Relaxed point defects in Pm4O5Se (P-3m1)

Each is one defect in a periodic cell, named by the atoms that it adds and removes. Nearby atoms may have rearranged, and its site needn't be the most stable one. Unless it was free, the lattice is the bulk crystal's, which may come from another functional.

Pm in place of one Se atom (O35Pm29Se6, charge -2, atomic moments summing to 0.6 μB), loosely relaxed in r2SCAN:
70
Lattice="-7.7895 -6.7459 0 -9.7368 3.3729 0 0 0 -12.9108" pbc="T T T"
O -3.941 0.055 -12.89
O -13.584 -3.326 -12.806
Pm -2.034 -0.989 -11.566
O -9.742 1.116 -11.617
Pm -9.718 -1.213 -11.507
Pm -5.873 -1.106 -11.471
Pm -7.71 2.387 -11.534
Pm -11.739 -4.456 -11.436
Pm -7.786 -4.496 -11.435
Pm -13.561 -1.128 -11.45
O -3.943 -2.258 -10.974
O -9.798 -5.507 -10.933
O -7.779 -2.224 -10.851
O -15.535 -2.13 -10.909
O -5.824 1.108 -10.896
O -11.651 -2.247 -10.819
O -2.187 -1.048 -9.293
O -7.547 2.336 -9.252
O -9.743 -1.058 -9.182
O -11.7 -4.459 -9.086
O -7.792 -4.352 -9.099
O -13.587 -1.103 -9.104
O -5.841 -1.109 -9.101
Pm -9.747 1.421 -9.115
Pm -9.642 -5.63 -8.553
Pm -15.675 -2.255 -8.547
Pm -3.928 -2.256 -8.537
Pm -11.664 -2.204 -8.479
Pm -7.827 -2.161 -8.495
Pm -5.793 1.14 -8.5
Pm -9.745 1.882 -6.512
Se -13.748 -3.407 -6.404
Se -9.757 -3.368 -6.44
Se -5.86 -3.398 -6.439
Se -11.788 -0.031 -6.378
Se -7.666 -0.013 -6.37
Se -3.737 -0.03 -6.408
Pm -7.803 -4.579 -4.453
Pm -11.691 -4.49 -4.37
Pm -5.818 -1.157 -4.387
Pm -13.651 -1.138 -4.379
Pm -9.726 -1.12 -4.373
Pm -1.992 -1.086 -4.152
Pm -7.723 2.274 -4.163
O -9.735 1.177 -3.866
O -11.681 -2.248 -3.78
O -7.794 -2.229 -3.803
O -9.791 -5.588 -3.696
O -3.909 -2.302 -3.704
O -15.596 -2.237 -3.723
O -5.772 1.084 -3.715
O -7.82 -4.45 -2.116
O -13.663 -1.166 -2.05
O -5.793 -1.149 -2.062
O -11.701 -4.466 -1.986
O -9.743 -1.061 -2.022
O -1.924 -1.119 -1.796
O -7.795 2.244 -1.811
Pm -7.761 -2.221 -1.461
Pm -9.713 -5.517 -1.374
Pm -3.926 -2.34 -1.372
Pm -15.664 -2.158 -1.392
Pm -11.707 -2.218 -1.43
Pm -5.787 1.046 -1.375
Pm -9.727 1.094 -1.207
O -5.891 -3.364 -0.108
O -11.847 -0.186 -0.069
O -7.608 -0.174 -0.075
O -7.795 -6.423 -0.038
O -9.718 -3.291 -0.023

One O vacancy (O69Pm56Se14, charge +2), relaxed in r2SCAN:
139
Lattice="0 -13.4918 0 -13.6316 3.3729 0 -5.8421 -3.3729 -12.9108" pbc="T T T"
O -15.571 -13.48 -12.89
O -7.801 -13.476 -12.903
O -13.644 -10.113 -12.898
O -9.722 -10.114 -12.902
O -5.845 -10.123 -12.905
O -17.528 -3.393 -12.901
O -19.458 -0.025 -12.902
Pm -5.854 -14.637 -11.496
Pm -9.746 -14.543 -11.457
Pm -15.595 -11.251 -11.479
Pm -11.692 -11.176 -11.481
Pm -7.79 -11.244 -11.477
Pm -17.573 -7.904 -11.471
Pm -13.691 -7.896 -11.453
Pm -5.809 -7.903 -11.463
Pm -11.681 -4.494 -11.524
Pm -7.723 -4.538 -11.455
Pm -17.501 -1.135 -11.492
Pm -9.673 -7.894 -11.445
Pm -15.627 -4.534 -11.446
Pm -13.632 -1.05 -11.445
O -17.535 -12.379 -10.881
O -5.858 -12.389 -10.877
O -13.615 -12.342 -10.872
O -9.767 -12.341 -10.879
O -15.604 -8.99 -10.882
O -7.769 -8.99 -10.862
O -11.682 -8.916 -10.931
O -17.52 -5.658 -10.862
O -5.824 -5.653 -10.877
O -13.648 -5.63 -10.909
O -9.713 -5.63 -10.912
O -15.519 -2.283 -10.932
O -7.85 -2.284 -10.949
O -11.687 -2.221 -10.915
O -5.869 -14.644 -9.146
O -15.586 -11.248 -9.131
O -11.695 -11.19 -9.136
O -7.796 -11.244 -9.126
O -17.547 -7.89 -9.12
O -13.646 -7.875 -9.13
O -9.719 -7.874 -9.119
O -5.825 -7.894 -9.11
O -15.592 -4.507 -9.119
O -11.677 -4.492 -9.131
O -7.765 -4.509 -9.134
O -17.498 -1.145 -9.147
O -13.633 -1.098 -9.119
O -9.736 -1.102 -9.136
Pm -5.859 -12.384 -8.52
Pm -13.631 -12.342 -8.487
Pm -9.758 -12.341 -8.507
Pm -15.588 -8.998 -8.505
Pm -11.686 -8.966 -8.501
Pm -7.778 -9.002 -8.478
Pm -3.894 -9.02 -8.473
Pm -13.623 -5.617 -8.519
Pm -9.735 -5.616 -8.52
Pm -5.821 -5.647 -8.506
Pm -15.564 -2.256 -8.51
Pm -7.806 -2.261 -8.536
Pm -3.898 -2.264 -8.531
Pm -11.684 -2.248 -8.523
Se -7.826 -13.484 -6.487
Se -3.877 -13.488 -6.484
Se -13.647 -10.12 -6.453
Se -9.729 -10.124 -6.452
Se -15.589 -6.764 -6.454
Se -11.685 -6.74 -6.475
Se -7.781 -6.73 -6.456
Se -3.893 -6.733 -6.453
Se -13.627 -3.37 -6.479
Se -9.714 -3.359 -6.454
Se -5.845 -3.406 -6.492
Se -11.674 -0.003 -6.463
Se -5.845 -10.154 -6.426
Se -15.603 0.014 -6.444
Pm -5.846 -1.129 -4.675
Pm -7.781 -11.258 -4.383
Pm -3.907 -11.26 -4.381
Pm -15.596 -11.247 -4.383
Pm -11.682 -11.244 -4.425
Pm -13.637 -7.876 -4.423
Pm -9.737 -7.872 -4.43
Pm -5.842 -7.866 -4.42
Pm -15.579 -4.501 -4.434
Pm -11.687 -4.501 -4.426
Pm -7.785 -4.482 -4.39
Pm -3.903 -4.481 -4.391
Pm -13.63 -1.122 -4.432
Pm -9.722 -1.127 -4.391
O -9.723 -12.377 -3.795
O -1.965 -12.379 -3.791
O -11.691 -8.997 -3.804
O -7.785 -8.997 -3.802
O -3.902 -9 -3.803
O -13.63 -5.631 -3.808
O -9.736 -5.618 -3.809
O -5.845 -5.606 -3.795
O -1.952 -5.618 -3.814
O -11.681 -2.25 -3.81
O -13.632 1.129 -3.803
O -5.847 -12.536 -3.675
O -7.652 -2.17 -3.681
O -4.038 -2.165 -3.677
O -9.75 -7.875 -2.057
O -1.937 -7.873 -2.064
O -13.637 -1.125 -2.053
O -11.655 -11.252 -2.047
O -7.815 -11.202 -2.036
O -3.871 -11.205 -2.036
O -13.649 -7.889 -2.044
O -5.843 -7.846 -2.038
O -11.692 -4.503 -2.046
O -7.814 -4.537 -2.041
O -3.875 -4.536 -2.044
O -9.781 -1.124 -2.045
O -1.9 -1.127 -2.032
Pm -1.95 -12.37 -1.454
Pm -11.691 -9.001 -1.455
Pm -7.807 -8.959 -1.458
Pm -3.877 -8.96 -1.457
Pm -9.763 -5.651 -1.462
Pm -1.932 -5.65 -1.465
Pm -13.636 -5.637 -1.46
Pm -5.843 -5.612 -1.46
Pm -11.715 -2.254 -1.463
Pm -13.587 1.121 -1.457
Pm -9.729 1.119 -1.456
Pm -5.843 -12.201 -1.335
Pm -7.934 -2.331 -1.34
Pm -3.753 -2.333 -1.337
O -5.843 -3.092 -0.241
O -7.549 -0.142 -0.244
O -4.151 -0.147 -0.25
O -5.841 -10.152 -0.045
O -11.698 -6.758 -0.007
O -1.982 -3.36 -0.036
O -9.7 -3.349 -0.043

One Se vacancy (O70Pm56Se13, charge +2), relaxed in r2SCAN:
139
Lattice="0 -13.4918 0 -13.6316 3.3729 0 -5.8421 -3.3729 -12.9108" pbc="T T T"
O -13.628 -10.128 -12.903
O -5.846 -10.127 -12.898
O -13.654 -3.362 -12.904
O -5.852 -3.383 -12.905
Pm -9.764 -14.595 -11.504
Pm -5.844 -14.621 -11.494
Pm -7.79 -11.263 -11.46
Pm -15.545 -11.234 -11.504
Pm -11.682 -11.233 -11.464
Pm -17.534 -7.875 -11.46
Pm -13.632 -7.859 -11.462
Pm -9.728 -7.867 -11.46
Pm -5.835 -7.91 -11.501
Pm -15.582 -4.492 -11.457
Pm -11.679 -4.489 -11.462
Pm -7.784 -4.496 -11.491
Pm -17.531 -1.127 -11.494
Pm -13.66 -1.124 -11.462
O -17.505 -12.356 -10.908
O -13.623 -12.372 -10.864
O -9.742 -12.364 -10.862
O -15.578 -8.99 -10.875
O -11.681 -8.982 -10.866
O -7.791 -9.01 -10.871
O -5.84 -5.655 -10.904
O -17.521 -5.633 -10.859
O -13.627 -5.611 -10.864
O -9.715 -5.607 -10.853
O -11.701 -2.24 -10.876
O -7.813 -2.234 -10.903
O -5.842 -12.4 -10.846
O -15.613 -2.236 -10.839
O -5.842 -14.695 -9.089
O -7.786 -11.259 -9.103
O -15.561 -11.234 -9.144
O -11.684 -11.238 -9.109
O -17.53 -7.885 -9.104
O -13.634 -7.864 -9.112
O -9.723 -7.861 -9.106
O -5.842 -7.895 -9.14
O -15.587 -4.489 -9.098
O -11.671 -4.49 -9.108
O -7.721 -4.46 -9.091
O -17.598 -1.085 -9.088
O -13.649 -1.126 -9.103
O -9.757 -1.115 -9.142
Pm -17.453 -12.326 -8.602
Pm -5.843 -5.709 -8.601
Pm -7.864 -2.208 -8.601
Pm -13.618 -12.368 -8.5
Pm -9.746 -12.356 -8.499
Pm -5.841 -12.384 -8.494
Pm -15.569 -8.984 -8.505
Pm -11.683 -8.984 -8.499
Pm -7.795 -9.014 -8.504
Pm -3.888 -9.013 -8.498
Pm -13.629 -5.614 -8.499
Pm -9.726 -5.614 -8.499
Pm -15.598 -2.242 -8.491
Pm -11.703 -2.248 -8.507
Se -7.74 -13.572 -6.456
Se -3.946 -13.573 -6.455
Se -13.647 -10.129 -6.454
Se -9.729 -10.118 -6.455
Se -5.843 -10.119 -6.455
Se -15.589 -6.746 -6.455
Se -11.671 -6.736 -6.456
Se -7.74 -6.665 -6.456
Se -3.947 -6.665 -6.454
Se -13.636 -3.361 -6.454
Se -9.643 -3.373 -6.458
Se -15.674 0 -6.453
Se -11.682 -0.012 -6.456
Pm -15.592 -11.251 -4.412
Pm -11.689 -11.251 -4.412
Pm -7.799 -11.225 -4.412
Pm -3.891 -11.224 -4.407
Pm -13.635 -7.88 -4.411
Pm -9.749 -7.882 -4.406
Pm -5.845 -7.853 -4.417
Pm -15.571 -4.509 -4.412
Pm -11.699 -4.497 -4.411
Pm -13.614 -1.125 -4.403
Pm -9.719 -1.132 -4.42
Pm -7.864 -4.539 -4.308
Pm -3.822 -4.538 -4.31
Pm -5.843 -1.037 -4.31
O -9.731 -12.377 -3.812
O -1.963 -12.377 -3.805
O -5.844 -12.342 -3.771
O -11.684 -9.001 -3.799
O -7.788 -8.98 -3.806
O -3.9 -8.978 -3.807
O -13.634 -5.627 -3.802
O -9.757 -5.631 -3.767
O -1.929 -5.631 -3.769
O -5.844 -5.542 -3.821
O -7.719 -2.288 -3.823
O -3.965 -2.286 -3.819
O -11.668 -2.248 -3.807
O -13.646 1.117 -3.803
O -7.796 -11.232 -2.052
O -5.844 -7.838 -2.065
O -9.705 -1.138 -2.072
O -1.971 -1.139 -2.057
O -11.691 -11.254 -2.047
O -3.895 -11.228 -2.04
O -13.637 -7.883 -2.045
O -9.74 -7.876 -2.035
O -1.944 -7.874 -2.049
O -11.694 -4.494 -2.047
O -7.813 -4.509 -2.002
O -3.872 -4.511 -2.008
O -13.617 -1.133 -2.035
O -5.846 -1.091 -2.006
Pm -1.958 -12.37 -1.451
Pm -7.784 -8.99 -1.45
Pm -3.896 -8.975 -1.451
Pm -9.736 1.118 -1.454
Pm -5.851 -12.328 -1.409
Pm -11.686 -9.007 -1.448
Pm -13.636 -5.632 -1.447
Pm -9.773 -5.632 -1.407
Pm -5.842 -5.617 -1.417
Pm -1.922 -5.643 -1.407
Pm -11.658 -2.249 -1.449
Pm -7.786 -2.247 -1.416
Pm -3.902 -2.249 -1.419
Pm -13.639 1.116 -1.449
O -9.735 -10.132 0
O -5.84 -10.11 -0.013
O -1.945 -10.111 -0.001
O -3.899 -6.754 0.001
O -11.689 -6.737 -0.007
O -9.741 -3.36 0.001
O -5.834 -3.362 -0.006
O -1.95 -3.372 0
O -11.663 -0.011 -0.007
O -3.894 -0.001 0

One interstitial O atom (O71Pm56Se14, charge -2), relaxed in r2SCAN:
141
Lattice="0 -13.4918 0 -13.6316 3.3729 0 -5.8421 -3.3729 -12.9108" pbc="T T T"
O -13.604 -10.1 -12.902
O -5.84 -3.372 -12.902
Pm -9.814 -14.571 -11.478
Pm -7.788 -11.266 -11.468
Pm -15.5 -11.197 -11.471
Pm -11.68 -11.229 -11.464
Pm -5.843 -7.962 -11.479
Pm -17.526 -7.893 -11.469
Pm -13.622 -7.86 -11.467
Pm -9.733 -7.861 -11.474
Pm -15.583 -4.488 -11.478
Pm -11.676 -4.497 -11.474
Pm -13.656 -1.12 -11.469
Pm -5.841 -14.741 -11.359
Pm -7.685 -4.439 -11.363
Pm -17.632 -1.064 -11.361
O -17.39 -12.29 -10.972
O -5.841 -5.778 -10.978
O -7.925 -2.172 -10.977
O -13.607 -12.368 -10.854
O -5.842 -12.367 -10.896
O -9.749 -12.343 -10.853
O -15.565 -8.969 -10.854
O -11.685 -8.993 -10.858
O -7.809 -9.013 -10.868
O -17.508 -5.64 -10.869
O -13.632 -5.626 -10.871
O -9.745 -5.625 -10.901
O -15.576 -2.253 -10.898
O -11.709 -2.255 -10.868
O -5.842 -3.375 -9.838
O -5.84 -14.424 -9.06
O -15.577 -11.238 -9.114
O -11.687 -11.248 -9.099
O -7.803 -11.221 -9.109
O -13.628 -7.88 -9.104
O -9.751 -7.892 -9.115
O -5.842 -7.876 -9.122
O -17.511 -7.849 -9.11
O -7.959 -4.597 -9.065
O -15.567 -4.517 -9.119
O -11.714 -4.494 -9.117
O -17.355 -1.22 -9.062
O -13.602 -1.117 -9.111
O -9.733 -1.12 -9.12
Pm -5.841 -5.482 -8.593
Pm -7.666 -2.32 -8.592
Pm -4.014 -2.318 -8.589
Pm -13.654 -12.367 -8.489
Pm -9.725 -12.382 -8.489
Pm -5.841 -12.292 -8.483
Pm -15.592 -9.011 -8.489
Pm -11.688 -9.014 -8.493
Pm -7.788 -8.966 -8.5
Pm -3.897 -8.965 -8.5
Pm -9.806 -5.658 -8.487
Pm -13.64 -5.639 -8.503
Pm -15.508 -2.282 -8.485
Pm -11.649 -2.245 -8.5
Se -7.789 -6.738 -6.451
Se -3.896 -6.735 -6.452
Se -9.727 -3.372 -6.452
Se -7.788 -13.5 -6.449
Se -3.89 -13.499 -6.443
Se -13.629 -10.116 -6.428
Se -9.741 -10.12 -6.436
Se -5.841 -10.093 -6.431
Se -11.714 -6.77 -6.424
Se -15.578 -6.747 -6.436
Se -13.607 -3.39 -6.432
Se -5.84 -3.374 -6.414
Se -15.586 0.01 -6.443
Se -11.687 0.009 -6.441
Pm -7.792 -11.259 -4.405
Pm -3.895 -11.25 -4.401
Pm -15.578 -11.24 -4.384
Pm -11.69 -11.238 -4.373
Pm -13.632 -7.874 -4.365
Pm -9.731 -7.87 -4.399
Pm -5.843 -7.862 -4.412
Pm -15.58 -4.492 -4.405
Pm -11.686 -4.496 -4.4
Pm -7.795 -4.5 -4.416
Pm -3.896 -4.492 -4.407
Pm -13.635 -1.116 -4.403
Pm -9.731 -1.122 -4.414
Pm -5.835 -1.131 -4.409
O -9.751 -12.362 -3.777
O -5.839 -12.375 -3.793
O -1.95 -12.363 -3.76
O -11.679 -8.991 -3.76
O -7.79 -9.007 -3.794
O -3.891 -8.995 -3.795
O -13.636 -5.629 -3.774
O -9.747 -5.625 -3.791
O -5.847 -5.62 -3.795
O -1.947 -5.614 -3.794
O -7.79 -2.252 -3.798
O -11.684 -2.24 -3.797
O -3.88 -2.243 -3.772
O -13.631 1.126 -3.763
O -7.784 -11.26 -2.052
O -5.845 -7.867 -2.052
O -1.947 -7.858 -2.054
O -11.688 -4.485 -2.051
O -7.792 -4.5 -2.052
O -9.723 -1.126 -2.057
O -5.847 -1.142 -2.051
O -11.69 -11.236 -2.009
O -3.906 -11.238 -2.041
O -13.631 -7.876 -2.003
O -9.72 -7.865 -2.038
O -3.909 -4.499 -2.049
O -13.633 -1.13 -2.042
O -1.938 -1.118 -2.011
Pm -5.841 -12.39 -1.442
Pm -1.965 -12.358 -1.395
Pm -11.665 -8.982 -1.395
Pm -7.783 -9.018 -1.443
Pm -3.886 -8.985 -1.444
Pm -13.635 -5.625 -1.406
Pm -9.752 -5.613 -1.44
Pm -5.848 -5.623 -1.444
Pm -1.96 -5.611 -1.441
Pm -7.791 -2.254 -1.446
Pm -11.673 -2.235 -1.445
Pm -3.879 -2.243 -1.407
Pm -13.631 1.11 -1.397
Pm -9.748 1.126 -1.408
O -1.982 -3.44 -0.05
O -11.648 -0.068 -0.054
O -3.969 0.006 -0.05
O -9.659 -10.11 -0.045
O -5.86 -10.1 -0.007
O -2 -10.053 -0.047
O -0.003 -6.762 -0.004
O -11.632 -6.683 -0.046
O -3.911 -6.748 -0.012
O -9.724 -3.377 -0.017
O -5.859 -3.388 -0.001
O -7.785 -0.013 -0.012
